Relaxed structures: P212121 BaSiO3(001) on P-421m BaTe3(101)

6 cells of BaSiO3(001) on 2 of BaTe3(101), with [100] along [10-1]; the film is strained by −0.2% and −4.7% in the plane and +2.6% along its normal. The learned potential PET-MAD placed the film on the substrate, for up to three pairs of terminations. DFT then relaxed up to 6 Å on each side of the interface, with the rest of the substrate held and the rest of the film rigid, and the same atoms of each slab alone.

The interface (60 Ba, 108 O, 36 Si and 72 Te atoms), relaxed in r2SCAN+rVV10:
276
Lattice="0 9.1174 0 -15.9417 0 0 0 0 56" pbc="T T F"
Te -10.32 1.037 7.122
Te -2.35 1.037 7.122
Ba -11.868 7.283 8.302
Ba -3.897 7.283 8.302
Te -15.809 6.874 8.6
Te -7.838 6.874 8.6
Te -13.492 4.04 8.658
Te -5.521 4.04 8.658
Te -9.587 4.738 9.087
Te -1.616 4.738 9.087
Te -11.79 1.899 9.318
Te -3.819 1.899 9.318
Ba -7.992 1.724 9.849
Ba -0.021 1.724 9.849
Te -14.264 7.636 10.8
Te -6.293 7.636 10.8
Te -10.255 8.207 11.179
Te -2.284 8.207 11.179
Ba -11.958 5.025 11.864
Ba -3.987 5.025 11.864
Te -15.928 4.834 12.332
Te -7.957 4.834 12.332
Te -13.557 1.945 12.647
Te -5.586 1.945 12.647
Te -9.572 2.645 13
Te -1.601 2.645 13
Te -11.956 8.857 13.321
Te -3.985 8.857 13.321
Ba -7.971 8.596 13.791
Ba 0 8.596 13.791
Te -14.341 5.444 14.554
Te -6.37 5.444 14.554
Te -10.356 6.114 14.962
Te -2.385 6.114 14.962
Ba -11.956 2.963 15.726
Ba -3.985 2.963 15.726
Te -7.971 2.702 16.195
Te 0 2.702 16.195
Te -13.557 8.913 16.517
Te -5.586 8.913 16.517
Te -9.572 0.496 16.869
Te -1.601 0.496 16.869
Te -11.956 6.708 17.191
Te -3.985 6.708 17.191
Ba -7.971 6.447 17.66
Ba 0 6.447 17.66
Te -14.341 3.295 18.424
Te -6.37 3.295 18.424
Te -10.356 3.965 18.832
Te -2.385 3.965 18.832
Ba -11.956 0.814 19.595
Ba -3.985 0.814 19.595
Te -7.971 0.553 20.065
Te 0 0.553 20.065
Te -13.557 6.764 20.386
Te -5.586 6.764 20.386
Te -9.572 7.465 20.739
Te -1.601 7.465 20.739
Te -11.956 4.559 21.061
Te -3.985 4.559 21.061
Ba -7.971 4.298 21.53
Ba 0 4.298 21.53
Te -14.341 1.146 22.294
Te -6.37 1.146 22.294
Te -10.356 1.816 22.702
Te -2.385 1.816 22.702
Ba -11.956 7.782 23.465
Ba -3.985 7.782 23.465
Te -7.971 7.521 23.935
Te 0 7.521 23.935
Te -13.557 4.615 24.256
Te -5.586 4.615 24.256
Te -9.621 5.308 24.391
Te -1.584 5.293 24.584
Te -11.973 2.372 24.91
Te -3.982 2.427 24.911
Ba -7.956 2.186 25.456
Ba -15.868 2.178 25.55
Te -14.343 8.09 26.158
Te -6.343 8.106 26.165
Te -2.382 8.723 26.533
Te -10.338 8.773 26.531
Ba -11.835 5.407 27.201
Ba -3.915 5.522 27.29
Te -8.153 5.415 27.447
Te -15.843 5.427 27.739
Te -9.513 3.106 28.384
Te -13.551 2.059 28.629
Te -1.413 3.235 28.67
Te -3.86 0.182 28.807
Te -5.408 2.84 28.868
Te -11.462 0.225 28.98
Ba -0.271 8.929 29.316
Ba -7.39 0.11 29.542
Te -13.993 6.009 29.703
Te -6.654 5.466 29.787
O -0.722 0.242 31.844
O -5.839 0.342 31.761
O -11.378 0.261 31.995
O -8.415 0.285 32.033
Ba -9.889 2.695 31.974
Ba -15.003 2.899 31.97
O -11.429 4.886 31.96
O -5.841 4.805 32.121
O -0.619 4.955 32.083
Ba -4.205 2.649 32.164
Ba -9.839 7.087 32.163
Ba -4.276 7.206 32.27
Ba -15.004 7.202 32.682
Si -7.036 0.616 32.795
O -8.597 4.748 32.762
O -13.959 0.447 33.03
O -3.2 4.856 33.038
O -3.15 0.339 33.06
Si -7.075 5.077 33.092
Si -1.58 0.608 33.156
Si -12.382 0.661 33.153
O -13.908 4.8 33.226
Si -12.352 5.151 33.214
O -7.119 2.186 33.344
Si -1.653 5.167 33.251
O -7.127 6.708 33.423
O -1.346 2.22 33.546
O -12.188 2.29 33.494
O -12.32 6.806 33.528
O -1.626 6.793 33.663
O -6.826 9.023 34.286
O -6.717 4.433 34.598
O -11.72 4.545 34.643
O -11.888 9.115 34.622
O -1.042 9.056 34.592
O -1.189 4.501 34.712
O -4.918 2.553 34.779
Si -6.496 2.787 34.785
Si -6.543 7.458 34.776
Si -11.659 2.901 34.945
O -10.137 7.2 34.93
O -4.964 7.211 34.852
Si -11.714 7.491 34.92
O -10.107 2.576 35.114
Si -1.132 2.879 35.086
Si -1.163 7.472 35.109
O -15.597 7.085 35.468
O -15.62 2.586 35.657
Ba -3.827 0.402 35.809
Ba -3.865 4.917 35.767
Ba -9.095 4.961 35.814
Ba -14.35 0.4 35.913
Ba -9.055 0.385 35.897
Ba -14.307 4.863 35.961
O -7.276 2.376 36.118
O -2.308 2.577 36.131
O -7.361 7.193 36.124
O -12.629 2.582 36.171
O -12.588 7.132 36.2
O -2.265 7.279 36.242
O -15.429 0.263 38.272
O -10.115 0.263 38.272
O -4.801 0.263 38.272
O -15.429 4.821 38.272
O -10.115 4.821 38.272
O -4.801 4.821 38.272
Ba -11.76 2.471 38.615
Ba -6.446 2.471 38.615
Ba -1.132 2.471 38.615
Ba -11.76 7.029 38.615
Ba -6.446 7.029 38.615
Ba -1.132 7.029 38.615
O -12.911 0.247 39.288
O -7.597 0.247 39.288
O -2.283 0.247 39.288
O -12.911 4.806 39.288
O -7.597 4.806 39.288
O -2.283 4.806 39.288
Si -14.46 4.514 39.5
Si -9.146 4.514 39.5
Si -3.832 4.514 39.5
Si -14.46 9.072 39.5
Si -9.146 9.072 39.5
Si -3.832 9.072 39.5
O -14.537 2.894 39.887
O -9.223 2.894 39.887
O -3.909 2.894 39.887
O -14.537 7.453 39.887
O -9.223 7.453 39.887
O -3.909 7.453 39.887
O -14.967 0.616 40.945
O -9.653 0.616 40.945
O -4.339 0.616 40.945
O -14.967 5.175 40.945
O -9.653 5.175 40.945
O -4.339 5.175 40.945
Si -15.041 2.238 41.335
Si -9.727 2.238 41.335
Si -4.413 2.238 41.335
Si -15.041 6.797 41.335
Si -9.727 6.797 41.335
Si -4.413 6.797 41.335
O -11.266 2.578 41.55
O -5.952 2.578 41.55
O -0.638 2.578 41.55
O -11.266 7.137 41.55
O -5.952 7.137 41.55
O -0.638 7.137 41.55
Ba -12.427 0.214 42.232
Ba -7.113 0.214 42.232
Ba -1.799 0.214 42.232
Ba -12.427 4.773 42.232
Ba -7.113 4.773 42.232
Ba -1.799 4.773 42.232
O -14.068 2.498 42.569
O -8.754 2.498 42.569
O -3.44 2.498 42.569
O -14.068 7.057 42.569
O -8.754 7.057 42.569
O -3.44 7.057 42.569
O -11.445 0.301 44.647
O -6.131 0.301 44.647
O -0.817 0.301 44.647
O -11.445 4.86 44.647
O -6.131 4.86 44.647
O -0.817 4.86 44.647
Ba -15.075 2.653 45.004
Ba -9.761 2.653 45.004
Ba -4.448 2.653 45.004
Ba -15.075 7.212 45.004
Ba -9.761 7.212 45.004
Ba -4.448 7.212 45.004
O -13.94 0.307 45.773
O -8.626 0.307 45.773
O -3.312 0.307 45.773
O -13.94 4.865 45.773
O -8.626 4.865 45.773
O -3.312 4.865 45.773
Si -12.376 0.615 45.903
Si -7.062 0.615 45.903
Si -1.748 0.615 45.903
Si -12.376 5.174 45.903
Si -7.062 5.174 45.903
Si -1.748 5.174 45.903
O -12.268 2.24 46.244
O -6.954 2.24 46.244
O -1.64 2.24 46.244
O -12.268 6.799 46.244
O -6.954 6.799 46.244
O -1.64 6.799 46.244
O -11.841 4.517 47.337
O -6.527 4.517 47.337
O -1.213 4.517 47.337
O -11.841 9.075 47.337
O -6.527 9.075 47.337
O -1.213 9.075 47.337
Si -11.795 2.88 47.73
Si -6.481 2.88 47.73
Si -1.167 2.88 47.73
Si -11.795 7.439 47.73
Si -6.481 7.439 47.73
Si -1.167 7.439 47.73
O -15.556 2.573 47.914
O -10.242 2.573 47.914
O -4.928 2.573 47.914
O -15.556 7.131 47.914
O -10.242 7.131 47.914
O -4.928 7.131 47.914
Ba -14.371 0.372 48.569
Ba -9.057 0.372 48.569
Ba -3.743 0.372 48.569
Ba -14.371 4.931 48.569
Ba -9.057 4.931 48.569
Ba -3.743 4.931 48.569
O -12.831 2.589 48.887
O -7.517 2.589 48.887
O -2.203 2.589 48.887
O -12.831 7.148 48.887
O -7.517 7.148 48.887
O -2.203 7.148 48.887

The strained slab of P212121 BaSiO3(001) alone (36 Ba, 108 O and 36 Si atoms), relaxed in r2SCAN+rVV10:
180
Lattice="0 9.1174 0 -15.9417 0 0 0 0 30.24" pbc="T T F"
O -11.362 0.312 6.645
O -6.047 0.311 6.646
O -0.735 0.312 6.646
O -11.362 4.87 6.645
O -6.047 4.871 6.647
O -0.735 4.87 6.646
Ba -15.115 2.652 6.987
Ba -9.801 2.652 6.986
Ba -4.487 2.652 6.988
Ba -15.115 7.211 6.987
Ba -9.801 7.211 6.986
Ba -4.487 7.211 6.987
O -13.944 0.296 7.646
O -8.63 0.296 7.646
O -3.316 0.297 7.648
O -13.944 4.856 7.646
O -8.63 4.855 7.646
O -3.316 4.855 7.649
Si -12.386 0.602 7.814
Si -7.072 0.602 7.814
Si -1.758 0.603 7.815
Si -12.387 5.161 7.814
Si -7.072 5.161 7.815
Si -1.758 5.161 7.815
O -12.332 2.24 8.201
O -7.018 2.24 8.202
O -1.703 2.24 8.202
O -12.332 6.798 8.201
O -7.018 6.799 8.202
O -1.703 6.799 8.202
O -11.907 4.523 9.296
O -6.593 4.523 9.297
O -1.277 4.523 9.297
O -11.906 9.082 9.296
O -6.593 9.082 9.297
O -1.278 9.082 9.297
Si -11.794 2.896 9.636
Si -6.481 2.896 9.637
Si -1.166 2.896 9.637
Si -11.794 7.455 9.635
Si -6.481 7.455 9.637
Si -1.166 7.455 9.637
O -15.542 2.591 9.757
O -10.228 2.591 9.755
O -4.915 2.591 9.758
O -15.542 7.15 9.758
O -10.228 7.149 9.756
O -4.915 7.149 9.757
Ba -14.407 0.378 10.537
Ba -9.094 0.378 10.536
Ba -3.78 0.378 10.537
Ba -14.407 4.937 10.537
Ba -9.094 4.937 10.536
Ba -3.779 4.936 10.537
O -12.726 2.58 10.891
O -7.414 2.58 10.891
O -2.099 2.58 10.891
O -12.726 7.139 10.891
O -7.414 7.139 10.891
O -2.099 7.139 10.891
O -15.425 0.27 12.974
O -10.111 0.27 12.974
O -4.797 0.27 12.974
O -15.425 4.828 12.974
O -10.111 4.828 12.974
O -4.797 4.828 12.974
Ba -11.756 2.478 13.316
Ba -6.442 2.478 13.316
Ba -1.128 2.478 13.316
Ba -11.756 7.036 13.316
Ba -6.442 7.036 13.316
Ba -1.128 7.036 13.316
O -12.907 0.254 13.989
O -7.593 0.254 13.989
O -2.279 0.254 13.989
O -12.907 4.813 13.989
O -7.593 4.813 13.989
O -2.279 4.813 13.989
Si -14.456 4.521 14.202
Si -9.142 4.521 14.202
Si -3.828 4.521 14.202
Si -14.456 9.079 14.202
Si -9.142 9.079 14.202
Si -3.828 9.079 14.202
O -14.533 2.901 14.589
O -9.219 2.901 14.589
O -3.905 2.901 14.589
O -14.533 7.46 14.589
O -9.219 7.46 14.589
O -3.905 7.46 14.589
O -14.963 0.623 15.647
O -9.649 0.623 15.647
O -4.335 0.623 15.647
O -14.963 5.181 15.647
O -9.649 5.181 15.647
O -4.335 5.181 15.647
Si -15.038 2.245 16.037
Si -9.724 2.245 16.037
Si -4.41 2.245 16.037
Si -15.038 6.804 16.037
Si -9.724 6.804 16.037
Si -4.41 6.804 16.037
O -11.262 2.585 16.252
O -5.948 2.585 16.252
O -0.634 2.585 16.252
O -11.262 7.143 16.252
O -5.948 7.143 16.252
O -0.634 7.143 16.252
Ba -12.423 0.221 16.934
Ba -7.109 0.221 16.934
Ba -1.795 0.221 16.934
Ba -12.423 4.78 16.934
Ba -7.109 4.78 16.934
Ba -1.795 4.78 16.934
O -14.064 2.505 17.27
O -8.75 2.505 17.27
O -3.436 2.505 17.27
O -14.064 7.064 17.27
O -8.75 7.064 17.27
O -3.436 7.064 17.27
O -11.441 0.308 19.349
O -6.127 0.308 19.349
O -0.814 0.308 19.349
O -11.441 4.867 19.349
O -6.127 4.867 19.349
O -0.814 4.867 19.349
Ba -15.072 2.66 19.706
Ba -9.758 2.66 19.706
Ba -4.444 2.66 19.706
Ba -15.072 7.219 19.706
Ba -9.758 7.219 19.706
Ba -4.444 7.219 19.706
O -13.936 0.313 20.475
O -8.622 0.313 20.475
O -3.308 0.313 20.475
O -13.936 4.872 20.475
O -8.622 4.872 20.475
O -3.308 4.872 20.475
Si -12.372 0.622 20.605
Si -7.058 0.622 20.605
Si -1.744 0.622 20.605
Si -12.372 5.181 20.605
Si -7.058 5.181 20.605
Si -1.744 5.181 20.605
O -12.265 2.247 20.946
O -6.951 2.247 20.946
O -1.637 2.247 20.946
O -12.265 6.805 20.946
O -6.951 6.805 20.946
O -1.637 6.805 20.946
O -11.837 4.524 22.039
O -6.524 4.524 22.039
O -1.21 4.524 22.039
O -11.837 9.082 22.039
O -6.524 9.082 22.039
O -1.21 9.082 22.039
Si -11.791 2.887 22.432
Si -6.478 2.887 22.432
Si -1.164 2.887 22.432
Si -11.791 7.446 22.432
Si -6.478 7.446 22.432
Si -1.164 7.446 22.432
O -15.552 2.58 22.616
O -10.238 2.58 22.616
O -4.924 2.58 22.616
O -15.552 7.138 22.616
O -10.238 7.138 22.616
O -4.924 7.138 22.616
Ba -14.367 0.379 23.271
Ba -9.053 0.379 23.271
Ba -3.739 0.379 23.271
Ba -14.367 4.938 23.271
Ba -9.053 4.938 23.271
Ba -3.739 4.938 23.271
O -12.827 2.596 23.588
O -7.513 2.596 23.588
O -2.199 2.596 23.588
O -12.827 7.155 23.588
O -7.513 7.155 23.588
O -2.199 7.155 23.588
